Relaxed structures from a DFT study of a single Cu adatom on Ta(110) with Ge in a quarter of its top layer

They can include metastable forms and reference structures, such as a clean host or a free molecule. Learned potentials proposed many of the starting structures, and made any amorphous part.

A clean slab (Ge4Ta60), relaxed in r2SCAN+rVV10 with the first 32 atoms held:
64
Lattice="11.4114 0 0 -3.8038 10.7588 0 0 0 22.5" pbc="T T F"
Ta 0 0 2
Ta 2.853 0 2
Ta 5.706 0 2
Ta 8.559 0 2
Ta -0.951 2.69 2
Ta 1.902 2.69 2
Ta 4.755 2.69 2
Ta 7.608 2.69 2
Ta -1.902 5.38 2
Ta 0.951 5.379 2
Ta 3.804 5.38 2
Ta 6.657 5.379 2
Ta -2.853 8.069 2
Ta 0 8.069 2
Ta 2.853 8.069 2
Ta 5.706 8.069 2
Ta 0.951 1.345 4.329
Ta 3.804 1.345 4.329
Ta 6.657 1.345 4.329
Ta 9.51 1.345 4.329
Ta 0 4.035 4.329
Ta 2.853 4.035 4.329
Ta 5.706 4.035 4.329
Ta 8.559 4.035 4.329
Ta -0.951 6.724 4.329
Ta 1.902 6.724 4.329
Ta 4.755 6.724 4.329
Ta 7.608 6.724 4.329
Ta -1.902 9.414 4.329
Ta 0.951 9.414 4.329
Ta 3.804 9.414 4.329
Ta 6.657 9.414 4.329
Ta 2.842 0.008 6.632
Ta 8.548 0.008 6.632
Ta -0.94 2.682 6.632
Ta 1.932 2.732 6.636
Ta 4.766 2.682 6.632
Ta 7.637 2.732 6.636
Ta 3.774 5.338 6.636
Ta 9.48 5.338 6.636
Ta 0.94 5.387 6.632
Ta 6.646 5.387 6.632
Ta -2.842 8.062 6.632
Ta 0.03 8.111 6.636
Ta 2.864 8.062 6.632
Ta 5.735 8.111 6.636
Ta 1.872 10.717 6.636
Ta 7.578 10.717 6.636
Ta 3.804 1.345 8.824
Ta 9.51 1.345 8.824
Ta 0 4.035 8.824
Ta 5.706 4.035 8.824
Ta 1.902 6.724 8.824
Ta 7.608 6.724 8.824
Ta -1.902 9.414 8.824
Ta 3.804 9.414 8.824
Ge 0.951 1.345 8.932
Ge 6.657 1.345 8.932
Ge -0.951 6.724 8.932
Ge 4.755 6.724 8.932
Ta 2.853 4.035 8.961
Ta 8.559 4.035 8.961
Ta 0.951 9.414 8.961
Ta 6.657 9.414 8.961

A clean slab (Ge4Ta60), relaxed in PBEsol with the first 32 atoms held:
64
Lattice="11.3674 0 0 -3.7891 10.7173 0 0 0 22.4132" pbc="T T F"
Ta 0 0 1.992
Ta 2.842 0 1.992
Ta 5.684 0 1.992
Ta 8.526 0 1.992
Ta -0.947 2.679 1.992
Ta 1.895 2.679 1.992
Ta 4.736 2.679 1.992
Ta 7.578 2.679 1.992
Ta -1.895 5.359 1.992
Ta 0.947 5.359 1.992
Ta 3.789 5.359 1.992
Ta 6.631 5.359 1.992
Ta -2.842 8.038 1.992
Ta 0 8.038 1.992
Ta 2.842 8.038 1.992
Ta 5.684 8.038 1.992
Ta 0.947 1.34 4.313
Ta 3.789 1.34 4.313
Ta 6.631 1.34 4.313
Ta 9.473 1.34 4.313
Ta 0 4.019 4.313
Ta 2.842 4.019 4.313
Ta 5.684 4.019 4.313
Ta 8.525 4.019 4.313
Ta -0.947 6.698 4.313
Ta 1.895 6.698 4.313
Ta 4.736 6.698 4.313
Ta 7.578 6.698 4.313
Ta -1.895 9.378 4.313
Ta 0.947 9.378 4.313
Ta 3.789 9.378 4.313
Ta 6.631 9.378 4.313
Ta 2.83 0.008 6.607
Ta 8.514 0.008 6.607
Ta -0.935 2.671 6.607
Ta 1.922 2.718 6.608
Ta 4.748 2.671 6.607
Ta 7.606 2.718 6.608
Ta 3.762 5.32 6.608
Ta 9.445 5.32 6.608
Ta 0.935 5.367 6.607
Ta 6.619 5.367 6.607
Ta -2.83 8.03 6.607
Ta 2.854 8.03 6.607
Ta 0.028 8.077 6.608
Ta 5.711 8.077 6.608
Ta 1.867 10.678 6.608
Ta 7.551 10.678 6.608
Ta 3.789 1.34 8.788
Ta 9.473 1.34 8.788
Ta 0 4.019 8.788
Ta 5.684 4.019 8.788
Ta 1.895 6.698 8.788
Ta 7.578 6.698 8.788
Ta -1.895 9.378 8.788
Ta 3.789 9.378 8.788
Ge 0.947 1.34 8.903
Ge 6.631 1.34 8.903
Ta 2.842 4.019 8.907
Ta 8.525 4.019 8.907
Ge -0.947 6.698 8.903
Ge 4.736 6.698 8.903
Ta 0.947 9.378 8.907
Ta 6.631 9.378 8.907

A clean slab (Ge4Ta60), relaxed in RPBE with the first 32 atoms held:
64
Lattice="11.5673 0 0 -3.8558 10.9058 0 0 0 22.8073" pbc="T T F"
Ta 0 0 2.027
Ta 2.892 0 2.027
Ta 5.784 0 2.027
Ta 8.675 0 2.027
Ta -0.964 2.727 2.027
Ta 1.928 2.727 2.027
Ta 4.82 2.727 2.027
Ta 7.712 2.727 2.027
Ta -1.928 5.453 2.027
Ta 0.964 5.453 2.027
Ta 3.856 5.453 2.027
Ta 6.748 5.453 2.027
Ta -2.892 8.179 2.027
Ta 0 8.179 2.027
Ta 2.892 8.179 2.027
Ta 5.784 8.179 2.027
Ta 0.964 1.363 4.388
Ta 3.856 1.363 4.388
Ta 6.748 1.363 4.388
Ta 9.639 1.363 4.388
Ta 0 4.09 4.388
Ta 2.892 4.09 4.388
Ta 5.784 4.09 4.388
Ta 8.675 4.09 4.388
Ta -0.964 6.816 4.388
Ta 1.928 6.816 4.388
Ta 4.82 6.816 4.388
Ta 7.712 6.816 4.388
Ta -1.928 9.543 4.388
Ta 0.964 9.543 4.388
Ta 3.856 9.543 4.388
Ta 6.748 9.543 4.388
Ta 2.883 0.006 6.72
Ta 8.667 0.006 6.72
Ta -0.955 2.72 6.72
Ta 4.829 2.72 6.72
Ta 1.956 2.766 6.728
Ta 7.74 2.766 6.728
Ta 3.828 5.413 6.728
Ta 9.611 5.413 6.728
Ta 0.955 5.459 6.72
Ta 6.739 5.459 6.72
Ta -2.883 8.173 6.72
Ta 0.028 8.219 6.728
Ta 2.901 8.173 6.72
Ta 5.812 8.219 6.728
Ta 1.9 10.866 6.728
Ta 7.683 10.866 6.728
Ta 3.856 1.363 8.934
Ta 9.639 1.363 8.934
Ta 0 4.09 8.934
Ta 5.784 4.09 8.934
Ta 1.928 6.816 8.934
Ta 7.712 6.816 8.934
Ta -1.928 9.543 8.934
Ta 3.856 9.543 8.934
Ge 0.964 1.363 9.092
Ge 6.748 1.363 9.092
Ta 2.892 4.09 9.065
Ta 8.675 4.09 9.065
Ge -0.964 6.816 9.092
Ge 4.82 6.816 9.092
Ta 0.964 9.543 9.065
Ta 6.748 9.543 9.065

A clean slab (Ge4Ta60), relaxed in RPBE with the first 32 atoms held:
64
Lattice="11.5673 0 0 -3.8558 10.9058 0 0 0 22.8073" pbc="T T F"
Ta 0 0 2.027
Ta 2.892 0 2.027
Ta 5.784 0 2.027
Ta 8.675 0 2.027
Ta -0.964 2.727 2.027
Ta 1.928 2.727 2.027
Ta 4.82 2.727 2.027
Ta 7.712 2.727 2.027
Ta -1.928 5.453 2.027
Ta 0.964 5.453 2.027
Ta 3.856 5.453 2.027
Ta 6.748 5.453 2.027
Ta -2.892 8.179 2.027
Ta 0 8.179 2.027
Ta 2.892 8.179 2.027
Ta 5.784 8.179 2.027
Ta 0.964 1.363 4.388
Ta 3.856 1.363 4.388
Ta 6.748 1.363 4.388
Ta 9.639 1.363 4.388
Ta 0 4.09 4.388
Ta 2.892 4.09 4.388
Ta 5.784 4.09 4.388
Ta 8.675 4.09 4.388
Ta -0.964 6.816 4.388
Ta 1.928 6.816 4.388
Ta 4.82 6.816 4.388
Ta 7.712 6.816 4.388
Ta -1.928 9.543 4.388
Ta 0.964 9.543 4.388
Ta 3.856 9.543 4.388
Ta 6.748 9.543 4.388
Ta 8.686 0.013 6.699
Ta 1.942 2.729 6.672
Ta 10.593 2.719 6.701
Ta 7.717 2.77 6.702
Ta 0.947 5.425 6.747
Ta 9.623 5.42 6.735
Ta 6.758 5.466 6.699
Ta 0.015 8.182 6.672
Ta 5.789 8.223 6.702
Ta 8.665 8.172 6.701
Ta -0.98 10.877 6.747
Ta 7.695 10.872 6.735
Ta 5.755 0.001 6.844
Ta 4.81 2.74 6.763
Ta 3.827 5.454 6.844
Ta 2.882 8.193 6.763
Ta 9.625 1.412 8.929
Ta 5.613 4.396 8.934
Ta 7.697 6.865 8.929
Ta 3.685 9.849 8.934
Ta 4.089 1.191 8.963
Ta 2.755 3.843 9.027
Ta -0.066 4.039 8.955
Ta 8.614 4.081 9.036
Ta 2.161 6.644 8.963
Ta 0.828 9.296 9.027
Ta -1.994 9.492 8.955
Ta 6.686 9.534 9.036
Ge 1.063 1.363 9.06
Ge -0.865 6.815 9.06
Ge 6.822 1.803 9.236
Ge 4.894 7.256 9.236
